Relaxed surfaces of BeCdGe2P4 (I-4)

Miller indices refer to the conventional cell with roughly a = 5.5 Å, c = 10.6 Å. A slab's termination, or an adsorbate's site, needn't be the most stable one. Unless it was free, the lattice is the bulk crystal's, which may come from another functional.

A (110) slab (6 Be, 6 Cd, 12 Ge and 24 P atoms), relaxed in r2SCAN with the first 24 atoms held:
48
Lattice="7.6944 0 0 0 10.7284 0 0 0 25.9216" pbc="T T F"
P 5.855 4.137 10.923
P 2.007 9.502 10.923
Ge 0 0 11.037
Be 3.847 0 11.037
Be 0 5.364 11.037
Ge 3.847 5.364 11.037
P 1.84 4.137 11.151
P 5.687 9.502 11.151
P 3.733 1.227 12.877
P 7.58 6.591 12.877
P 0.114 1.227 13.045
Ge 1.924 2.682 12.961
Cd 5.771 2.682 12.961
P 3.961 6.591 13.045
Cd 1.924 8.046 12.961
Ge 5.771 8.046 12.961
P 2.007 4.137 14.77
P 5.855 9.502 14.77
Be 0 0 14.884
Ge 3.847 0 14.884
Ge 0 5.364 14.884
Be 3.847 5.364 14.884
P 5.687 4.137 14.999
P 1.84 9.502 14.999
P 2.21 9.411 7.25
P 7.613 4.697 7.656
Ge 4.323 10.315 7.914
Be 0.941 0.051 8.009
P 4.05 1.787 8.57
Cd 1.91 3.312 8.701
Ge 6.099 3.067 8.873
P 3.672 6.404 8.966
P 7.666 6.444 9.134
Ge 1.916 7.898 9.081
Cd 5.649 7.982 9.07
P 0.032 1.384 9.202
P 7.662 6.748 16.72
P 0.029 1.08 16.787
Ge 5.778 2.534 16.841
Cd 2.046 2.618 16.851
P 4.022 1.04 16.956
Ge 1.596 8.431 17.048
Cd 5.784 8.676 17.221
P 3.644 7.151 17.351
Be 6.753 5.415 17.912
Ge 3.372 4.951 18.007
P 0.081 10.061 18.266
P 5.484 4.047 18.671

A (110) slab (5 Be, 5 Cd, 10 Ge and 20 P atoms), relaxed in r2SCAN with the first 16 atoms held:
40
Lattice="6.6012 0 0 -2.1169 6.2526 0 0 0 31.8902" pbc="T T F"
P 4.409 4.042 12.93
Be 0 0 13.045
Ge 2.242 3.126 13.045
P 2.069 0.78 13.159
P 5.538 0.622 14.884
Ge 3.301 0 14.968
Cd -1.058 3.126 14.968
P 1.312 3.934 15.052
P 2.167 0.916 16.778
Ge 0 0 16.892
Be 2.242 3.126 16.892
P 4.311 3.906 17.006
P 1.179 3.749 18.732
Cd 3.301 0 18.815
Ge -1.058 3.126 18.815
P 5.671 0.808 18.899
P 5.618 0.505 7.192
P 1.492 3.798 7.154
Cd -0.794 2.981 7.567
Ge 1.455 5.92 7.723
P 2.163 0.923 8.994
Be 2.228 3.155 9.153
Ge -2.111 6.24 9.225
P 4.301 3.9 9.311
P 1.178 3.741 11.029
Cd 3.298 0.006 11.105
Ge 5.539 3.116 11.129
P 5.672 0.799 11.233
Be 0.015 0.012 20.706
Ge 2.242 3.1 20.712
P 4.418 4.023 20.674
P 2.098 0.754 20.876
P 5.546 0.705 22.53
P 1.292 3.914 22.698
Ge 1.219 6.25 22.723
Cd 5.468 3.213 22.89
Be 2.559 3.007 24.16
Ge -1.886 5.941 24.171
P 2.282 0.796 24.651
P 4.283 3.942 25.091
